Relaxed surfaces of Ba12Au6Pt (Im-3)

Miller indices refer to the conventional cell with roughly a = 11.5 Å. A slab's termination, or an adsorbate's site, needn't be the most stable one. Unless it was free, the lattice is the bulk crystal's, which may come from another functional.

A (110) slab (24 Au, 48 Ba and 4 Pt atoms, net moment 3.3 μB), relaxed in r2SCAN with the first 34 atoms held:
76
Lattice="9.9316 0 0 -3.3105 18.7272 0 0 0 32.0183" pbc="T T F"
Ba 5.794 4.097 12.132
Ba -0.827 13.461 12.132
Au 0.853 7.626 13
Au 4.164 16.99 13
Ba -0.145 4.439 13.564
Ba 7.448 7.747 13.564
Ba 3.165 13.803 13.564
Ba 0.827 17.111 13.564
Ba 7.448 1.032 14.577
Ba 3.456 6.678 14.577
Ba 0.827 10.396 14.577
Ba 6.766 16.041 14.577
Au 0.853 0.603 14.964
Ba 3.456 2.443 14.997
Au 4.164 9.967 14.964
Ba 6.766 11.807 14.997
Pt 6.621 4.682 16.009
Pt 0 14.045 16.009
Ba -0.145 6.92 17.022
Ba 3.165 16.284 17.022
Au 2.457 8.76 17.054
Au 5.768 18.124 17.054
Ba -0.145 2.686 17.441
Ba 5.794 8.332 17.441
Ba 3.165 12.049 17.441
Ba -0.827 17.695 17.441
Ba 5.794 1.617 18.454
Ba 3.456 4.924 18.454
Ba -0.827 10.98 18.454
Ba 6.766 14.288 18.454
Au 2.457 1.738 19.019
Au 5.768 11.101 19.019
Ba 7.448 5.266 19.886
Ba 0.827 14.63 19.886
Ba 3.077 2.248 8.933
Ba 6.588 11.642 8.933
Au 6.005 3.514 9.04
Ba 6.477 6.824 8.952
Pt 0.361 0.288 9.078
Ba 9.181 3.33 9.135
Ba 2.072 13.235 9.063
Au -1.239 13.959 9.058
Ba -0.314 16.988 9.284
Ba 6.828 0.216 10.194
Ba 5.745 15.724 10.182
Ba 2.26 6.215 10.347
Ba -0.1 9.366 10.344
Au 8.815 6.133 10.959
Au 2.288 15.759 10.97
Ba 4.159 9.985 11.792
Ba 0.842 0.618 11.897
Au 4.216 1.126 11.874
Au 5.832 13.005 11.949
Au 2.537 3.569 11.999
Au 7.503 10.597 12.028
Au -0.881 8.13 19.99
Au 4.084 15.158 20.019
Au 0.789 5.722 20.07
Au 2.405 17.602 20.144
Ba 5.779 18.109 20.122
Ba 2.462 8.742 20.226
Au 4.333 2.968 21.048
Au -2.194 12.595 21.06
Ba 6.721 9.361 21.674
Ba 4.361 12.512 21.672
Ba 0.876 3.003 21.836
Ba -0.207 18.511 21.825
Ba 6.935 1.739 22.735
Ba -2.56 15.397 22.884
Pt 6.26 18.439 22.94
Au 7.86 4.768 22.96
Ba 4.549 5.493 22.955
Au 0.616 15.213 22.978
Ba 0.034 7.085 23.085
Ba 0.144 11.904 23.066
Ba 3.544 16.48 23.085

A (110) slab (12 Au, 24 Ba and 2 Pt atoms, net moment 1.3 μB), relaxed in r2SCAN with the first 15 atoms held:
38
Lattice="9.9316 0 0 -3.3105 9.3636 0 0 0 31.0058" pbc="T T F"
Ba 4.137 4.097 12.132
Au -0.853 7.626 13
Ba 0.145 4.439 13.564
Ba 2.484 7.747 13.564
Ba 2.484 1.032 14.577
Ba 6.476 6.678 14.577
Au 9.078 0.603 14.964
Ba 6.476 2.443 14.997
Pt 3.311 4.682 16.009
Ba 0.145 6.92 17.022
Au -2.457 8.76 17.054
Ba 0.145 2.686 17.441
Ba 4.137 8.332 17.441
Ba 4.137 1.617 18.454
Ba 6.476 4.924 18.454
Ba 6.922 2.128 8.927
Au 4.246 4.02 9.03
Pt 9.615 0.224 9.102
Ba 0.951 3.483 9.2
Ba 3.654 7.306 9.2
Ba 3.155 0.156 10.227
Ba 7.526 6.337 10.227
Au 1.04 6.287 10.955
Ba 9.102 0.587 11.883
Au 5.703 1.181 11.944
Au 7.409 3.594 11.944
Au 7.476 1.737 19.091
Ba 2.564 5.21 19.81
Au -0.774 5.779 20.043
Au 0.915 8.167 20.043
Ba -2.427 8.739 20.186
Au 5.62 3.048 21.016
Ba -0.905 3.139 21.719
Ba 3.36 9.17 21.719
Ba 3.208 2.098 22.855
Au 2.522 5.239 22.95
Ba 5.713 5.64 22.855
Ba 0.004 7.02 23.091

A (211) slab (18 Au, 36 Ba and 3 Pt atoms, net moment 1.2 μB), relaxed in r2SCAN with the first 27 atoms held:
57
Lattice="9.9316 0 0 0 16.2183 0 0 0 30.5353" pbc="T T F"
Ba 0.827 5.664 12.202
Au 4.164 5.1 12.323
Ba 9.787 1.432 12.582
Ba 3.456 15.206 12.824
Ba 3.165 9.122 13.029
Ba 6.766 6.677 13.272
Au 2.457 3.009 13.53
Ba 5.794 2.445 13.651
Au 4.164 12.164 14.134
Ba 7.448 14.786 14.236
Ba 0.827 11.986 14.683
Au 0.853 15.173 14.664
Ba 6.766 10.554 15.025
Pt 0 8.109 15.268
Ba 3.165 5.664 15.51
Au 9.078 1.045 15.871
Ba 9.105 4.232 15.852
Ba 2.484 1.432 16.3
Au 5.768 4.055 16.402
Ba 4.137 13.774 16.884
Au 7.474 13.209 17.005
Ba 3.165 9.541 17.264
Ba 6.766 7.097 17.506
Ba 6.476 1.012 17.711
Ba 0.145 14.786 17.953
Au 5.768 11.119 18.212
Ba 9.105 10.554 18.333
Ba 0.21 6.056 8.066
Ba 7.128 9.229 8.063
Ba 1.924 10.639 8.787
Au 8.668 11.58 9.334
Ba 4.49 6.647 9.628
Au 0.49 3.44 9.907
Ba 7.302 3.296 9.996
Au 7.887 6.779 10.194
Ba 3.367 2.339 10.321
Ba 9.699 14.199 10.663
Ba 5.586 12.275 10.956
Au 5.993 9.124 11.27
Pt 6.796 0.386 11.655
Au 2.156 12.024 11.672
Ba 9.191 9.567 11.763
Ba 0.741 6.651 18.772
Au 7.775 4.194 18.863
Pt 3.136 15.832 18.88
Au 3.938 7.094 19.265
Ba 4.346 3.943 19.579
Ba 0.233 2.02 19.873
Ba 6.565 13.88 20.214
Au 2.044 9.439 20.341
Ba 2.63 12.922 20.54
Au 9.442 12.778 20.628
Ba 5.442 9.571 20.907
Au 1.264 4.639 21.202
Ba 8.007 5.579 21.748
Ba 2.803 6.989 22.472
Ba 9.721 10.162 22.469

A (111) slab (24 Au, 48 Ba and 4 Pt atoms, net moment 0.7 μB), relaxed in r2SCAN with the first 31 atoms held:
76
Lattice="16.2183 0 0 8.1091 14.0454 0 0 0 29.3323" pbc="T T F"
Au 5.1 1.738 12.209
Au 12.164 3.548 12.209
Ba 13.774 6.298 12.182
Au 7.064 8.76 12.209
Ba 20.095 8.779 12.182
Ba 14.786 13.013 12.182
Au 9.154 0.603 13.813
Ba 12.341 0.585 13.839
Ba 2.445 3.065 13.839
Au 4.055 5.816 13.813
Au 11.119 7.626 13.813
Ba 9.541 10.396 13.839
Ba 17.231 7.125 14.521
Ba 13.774 9.606 14.521
Ba 17.651 11.36 14.521
Pt 0 0 14.666
Ba 6.677 2.686 14.811
Ba 10.554 4.439 14.811
Ba 7.097 6.92 14.811
Ba 14.786 3.65 15.493
Au 13.209 6.419 15.519
Au 20.273 8.229 15.519
Ba 21.883 10.98 15.493
Au 15.173 13.442 15.519
Ba 11.986 13.461 15.493
Ba 9.541 1.032 17.15
Ba 4.232 5.266 17.15
Au 17.263 5.285 17.123
Ba 10.554 7.747 17.15
Au 12.164 10.498 17.123
Au 19.228 12.308 17.123
Ba 17.098 2.586 7.923
Ba 9.909 11.991 7.923
Ba 21.648 13.514 7.923
Ba 5.488 1.854 8.826
Ba 11.868 3.826 8.826
Ba 6.971 8.365 8.826
Pt 8.109 4.682 9.377
Au 14.964 4.676 9.395
Au 20.905 10.621 9.395
Au 12.786 12.794 9.395
Ba 17.67 6.03 10.403
Ba 12.605 9.773 10.403
Ba 18.38 12.288 10.403
Au 12.262 0.891 10.527
Au 2.749 2.981 10.527
Au 9.316 10.174 10.527
Ba 9.081 2.434 11.207
Ba 5.676 4.964 11.207
Ba 9.57 6.647 11.207
Ba 15.161 2.245 11.464
Ba 22.912 12.008 11.464
Ba 10.582 13.839 11.464
Pt 16.218 9.364 12.488
Pt 8.109 4.682 17.294
Ba 13.771 0.383 17.793
Ba 1.556 1.928 17.793
Ba 9.001 11.734 17.793
Ba 14.615 7.04 18.253
Ba 19.032 9.137 18.253
Ba 15.008 11.914 18.253
Au 15.092 3.651 18.767
Au 21.728 11.245 18.767
Au 11.834 13.195 18.767
Ba 6.626 2.442 19.228
Ba 10.791 4.518 19.228
Ba 6.911 7.086 19.228
Au 11.459 1.526 19.82
Au 3.702 3.359 19.82
Au 9.167 9.16 19.82
Ba 17.527 5.174 20.504
Ba 11.935 10.325 20.504
Ba 19.193 12.592 20.504
Ba 2.884 0.661 21.432
Ba 14.204 2.167 21.432
Ba 7.239 11.217 21.432

A (321) slab (24 Au, 48 Ba and 4 Pt atoms, net moment 2.3 μB), relaxed in r2SCAN with the first 37 atoms held:
76
Lattice="9.9316 0 0 -3.3105 24.7738 0 0 0 30.1765" pbc="T T F"
Ba 0.145 9.525 12.247
Ba 4.137 10.996 12.182
Ba 0.827 13.83 12.272
Au 9.078 2.882 12.371
Ba -0.827 17.747 12.43
Au 5.768 18.325 12.418
Au 4.164 14.129 12.766
Ba 0.145 21.975 12.858
Ba 6.476 24.421 13.082
Ba 0.145 5.661 14.03
Ba 6.476 8.107 14.254
Au 2.457 15.953 14.346
Au 0.853 2.426 14.741
Au 0.853 11.758 14.693
Ba 7.448 12.335 14.681
Ba 5.794 16.253 14.84
Ba 2.484 19.087 14.93
Ba 6.476 20.558 14.864
Pt 3.311 23.004 15.088
Ba 7.448 2.148 15.247
Ba 3.456 0.677 15.312
Ba 4.137 4.982 15.337
Au -0.853 18.808 15.436
Ba 2.484 8.9 15.495
Au -0.853 9.477 15.483
Au 7.474 5.281 15.831
Ba 3.456 13.127 15.922
Ba -0.145 15.574 16.147
Ba 0.145 21.587 17.095
Ba 6.476 24.033 17.319
Au 5.768 7.106 17.411
Ba 0.827 3.487 17.746
Au 4.164 2.91 17.758
Au 0.853 18.352 17.806
Ba -0.827 7.405 17.905
Ba -0.145 11.71 17.929
Ba 5.794 10.239 17.995
Ba 3.612 22.635 7.748
Ba 3.714 0.893 8.199
Au 3.611 19.581 8.985
Ba 0.537 19.945 9.03
Ba 6.525 18.585 9.092
Ba 8.655 2.155 9.252
Ba -2.263 22.922 9.409
Au 5.429 2.858 9.88
Au 1.224 22.955 9.882
Ba 6.676 14.258 10.8
Ba 3.224 16.928 11.119
Au 2.729 0.103 11.47
Au -2.415 20.555 11.503
Ba 2.432 3.324 11.683
Au 7.405 11.222 11.731
Ba 4.085 21.225 11.679
Ba 6.477 5.044 11.829
Ba 5.923 0.41 11.865
Pt 3.505 7.033 13.2
Pt 6.475 14.171 16.964
Ba 4.032 21.008 18.204
Au 2.511 9.978 18.441
Ba 3.419 16.25 18.355
Ba 7.486 17.979 18.489
Au 2.497 0.656 18.587
Ba 5.825 0.13 18.68
Au -2.692 21.189 18.767
Ba 6.811 4.421 19.14
Ba 3.004 6.819 19.369
Au 4.462 18.526 20.187
Pt 0.472 4.777 20.26
Au 5.335 23.327 20.321
Ba 1.271 19.299 20.863
Ba -1.165 23.293 20.863
Ba 3.147 2.967 20.991
Ba 9.298 1.8 21.157
Au 6.145 1.871 21.317
Ba 6.08 20.509 21.908
Ba 3.09 23.624 22.579
